Relaxed structures: P63/mmc Ru(0001) on P4/mmm CoPt(101)

2 cells of Ru(0001) on 1 of CoPt(101), with [11-20] along [010]; the film is strained by −1.0% and −2.2% in the plane and +0.9% along its normal. The learned potential PET-MAD placed the film on the substrate, for up to three pairs of terminations. DFT then relaxed up to 6 Å on each side of the interface, with the rest of the substrate held and the rest of the film rigid, and the same atoms of each slab alone.

The strained slab of P63/mmc Ru(0001) alone (Ru12), relaxed in r2SCAN+rVV10:
12
Lattice="2.6719 0 0 0 4.573 0 0 0 24" pbc="T T F"
Ru 0.004 1.53 6.67
Ru 1.341 3.816 6.67
Ru 1.341 2.285 8.749
Ru 0.005 4.572 8.749
Ru 0.005 1.523 10.893
Ru 1.341 3.809 10.893
Ru 0.005 0.004 13.067
Ru 1.341 2.291 13.067
Ru 0.005 1.535 15.23
Ru 1.341 3.821 15.23
Ru 0.006 0.003 17.302
Ru 1.342 2.289 17.302
